Relaxed surfaces of ReAgTe4 (P21/c)

Miller indices refer to the conventional cell with roughly a = 6.7 Å, b = 6.7 Å, c = 6.7 Å, beta = 89.3°. A slab's termination, or an adsorbate's site, needn't be the most stable one. Unless it was free, the lattice is the bulk crystal's, which may come from another functional.

A (100) slab (4 Ag, 4 Re and 16 Te atoms), relaxed in r2SCAN+rVV10:
24
Lattice="6.6873 0 0 0 6.7228 0 0 0 27.9553" pbc="T T F"
Te 3.102 4.52 8.07
Te 0.51 5.925 8.116
Ag 5.676 3.679 8.484
Te 4.295 0.856 9.923
Te 0.919 2.296 9.976
Re 3.368 3.318 10.38
Re 0.031 6.604 10.68
Te 2.444 5.758 11.343
Te 5.76 4.202 11.358
Te 2.721 2.564 12.946
Te 6.059 0.701 13.118
Ag 0.144 3.301 14.001
Ag 3.411 6.663 13.954
Te 4.183 4.062 14.837
Te 0.833 5.925 15.009
Te 4.482 0.84 16.598
Te 1.11 2.397 16.612
Re 3.523 3.242 17.275
Re 0.187 6.679 17.575
Te 5.946 4.217 18.033
Te 2.635 5.657 17.979
Ag 4.566 0.317 19.472
Te 3.045 2.564 19.84
Te 0.452 1.159 19.885

A (100) slab (4 Ag, 4 Re and 16 Te atoms), relaxed in r2SCAN+rVV10 with the first 10 atoms held:
24
Lattice="6.6873 0 0 0 6.7228 0 0 0 26.1853" pbc="T T F"
Te 4.251 0.909 10.858
Te 0.907 2.452 10.858
Re 0 0 11.533
Re 3.344 3.361 11.533
Te 5.78 4.27 12.208
Te 2.436 5.814 12.208
Te 6.066 0.775 13.978
Te 2.722 2.587 13.978
Ag 3.449 0 14.891
Ag 0.105 3.361 14.891
Te 5.621 0.783 7.25
Te 2.277 2.579 7.25
Ag 3.1 0.132 8.33
Ag 6.444 3.229 8.33
Te 3.822 4.116 9.015
Te 0.478 5.968 9.015
Te 4.259 4.167 15.851
Te 0.916 5.917 15.851
Te 4.744 0.977 18.025
Te 1.401 2.384 18.025
Re 3.801 3.434 18.195
Re 0.458 6.651 18.195
Te 6.142 4.344 19.044
Te 2.798 5.74 19.044

A (010) slab (4 Ag, 4 Re and 16 Te atoms), relaxed in r2SCAN+rVV10:
24
Lattice="6.6873 0 0 -0.2108 6.7176 0 0 0 26.4222" pbc="T T F"
Te 2.448 4.411 7.197
Te 0.905 0.77 7.341
Ag 0.001 3.393 8.18
Re 3.013 6.674 8.36
Te 4.028 2.449 8.577
Te 5.548 6.044 9.047
Te 2.202 5.995 10.659
Te 0.626 2.426 10.775
Ag 3.276 3.271 11.43
Re -0.2 6.676 11.571
Te 5.838 4.244 12.307
Te 4.273 0.673 12.442
Te 0.929 0.673 13.98
Te 2.494 4.244 14.115
Re 3.144 6.676 14.851
Ag -0.067 3.271 14.992
Te 3.97 2.426 15.647
Te 5.546 5.995 15.764
Te 2.204 6.044 17.376
Te 0.684 2.449 17.845
Re 6.357 6.674 18.062
Ag 3.344 3.393 18.242
Te 4.249 0.77 19.081
Te 5.791 4.411 19.225

A (001) slab (4 Ag, 4 Re and 16 Te atoms), relaxed in r2SCAN+rVV10:
24
Lattice="6.7228 0 0 0 6.721 0 0 0 26.4023" pbc="T T F"
Te 4.324 0.817 7.305
Te 0.878 2.442 7.385
Re 6.639 0.193 8.333
Ag 3.364 3.409 8.267
Te 5.947 4.404 8.654
Te 2.465 6.119 9.013
Te 5.809 0.805 10.648
Te 2.551 2.518 10.865
Re 3.345 0.11 11.546
Ag 6.697 3.511 11.463
Te 4.139 4.401 12.194
Te 0.897 6.158 12.462
Te 4.258 0.877 13.94
Te 0.777 2.635 14.208
Re 6.706 0.205 14.857
Ag 3.335 3.525 14.94
Te 5.912 4.518 15.538
Te 2.448 6.23 15.755
Te 5.827 0.917 17.389
Te 2.586 2.631 17.749
Re 3.278 0.122 18.069
Ag 0.003 3.627 18.135
Te 4.239 4.593 19.018
Te 0.963 6.219 19.097

A (011) slab (6 Ag, 6 Re and 24 Te atoms), relaxed in r2SCAN+rVV10 with the first 12 atoms held:
36
Lattice="6.721 0 0 0.2098 9.4801 0 0 0 27.458" pbc="T T F"
Ag 3.465 2.356 12.017
Te 0.856 5.797 12
Ag 3.57 7.096 12.017
Te 6.284 8.395 12.035
Te 2.529 0.03 13.346
Te 6.18 2.366 13.316
Te 4.506 5.754 14.336
Te 2.634 3.671 14.438
Re 0.21 4.713 14.387
Re 0.315 9.453 14.387
Te 4.611 9.395 15.428
Te 0.961 7.059 15.458
Te 0.678 1.148 7.301
Te 5.955 3.591 7.347
Ag 3.234 2.391 7.51
Ag 3.762 7.048 7.7
Te 6.343 7.148 8.439
Te 2.415 4.821 8.509
Te 4.359 1.01 9.586
Re 6.732 4.726 9.683
Re 0.259 9.467 9.658
Te 2.678 8.479 9.783
Te 4.318 4.7 10.644
Te 0.72 2.372 10.718
Te 0.924 1.008 16.69
Te 6.316 3.645 16.737
Ag 3.669 7.065 16.819
Ag 3.647 2.332 16.858
Te 6.424 7.077 18.134
Te 2.94 4.763 18.322
Re 0.492 4.719 18.848
Re 0.289 0.032 18.94
Te 4.586 0.91 19.357
Te 2.819 8.363 19.36
Te 1.085 2.219 20.207
Te 5.77 4.086 20.866

A (111) slab (12 Ag, 12 Re and 48 Te atoms), relaxed in r2SCAN+rVV10:
72
Lattice="9.4824 0 0 -0.3476 16.2739 0 0 0 27.0205" pbc="T T F"
Te 7.748 13.519 7.4
Te 0.81 7.127 7.914
Te 5.535 15.332 7.944
Te 5.614 11.657 8.039
Te 3.686 7.355 8.23
Te 2.057 13.721 8.243
Te 6.85 5.812 8.421
Te -0.193 16.251 8.7
Ag 7.12 1.09 9.519
Re 4.317 13.523 9.488
Re 9.159 13.657 9.603
Ag 2.403 1.236 9.713
Re 9.202 5.721 9.75
Ag 2.141 9.284 9.707
Ag 6.935 9.837 9.726
Re 4.6 5.492 9.76
Te 4.684 2.855 9.867
Te -0.063 11.075 9.91
Te 8.334 3.467 10.707
Te 2.12 5.455 10.918
Te 6.833 13.628 10.909
Te 3.343 11.608 11.022
Te 3.397 15.443 11.139
Te 8.22 7.534 11.236
Te 5.579 6.32 11.936
Te 0.792 14.407 11.885
Te 0.95 2.006 11.991
Te 5.461 10.072 12.054
Te 6.8 16.189 12.192
Te 2.182 8.049 12.308
Te 4.701 2.518 12.85
Te 9.213 10.738 12.875
Re 0.051 0.001 13.458
Ag 2.284 4.068 13.51
Ag 7.025 4.068 13.51
Ag 2.11 12.205 13.51
Ag 6.851 12.205 13.51
Re 4.407 16.228 13.457
Re 4.516 8.136 13.563
Re 9.295 8.183 13.563
Te 4.49 13.673 14.146
Te 9.348 5.619 14.17
Te 2.385 0.088 14.712
Te 6.902 8.222 14.829
Te 3.617 6.131 15.03
Te 8.241 14.339 14.966
Te 8.471 1.817 15.085
Te 3.428 10.004 15.136
Te 5.83 0.603 15.785
Te 0.823 8.968 15.882
Te 0.877 12.803 15.998
Te 2.447 2.682 16.103
Te 6.87 10.783 16.111
Te 5.716 4.67 16.314
Te 4.283 13.336 17.11
Te 9.366 5.282 17.153
Re 4.848 2.416 17.271
Re -0.033 2.645 17.26
Ag 2.165 6.901 17.308
Ag 6.768 14.574 17.295
Ag 2.079 15.127 17.313
Re 4.543 10.754 17.418
Ag 6.93 7.047 17.501
Re -0.098 10.887 17.533
Te 4.413 8.16 18.32
Te 7.2 2.325 18.599
Te 0.881 0.782 18.791
Te 2.163 10.69 18.778
Te 8.089 12.754 18.982
Te 3.757 1.01 19.107
Te 8.167 9.079 19.076
Te 5.955 10.892 19.621
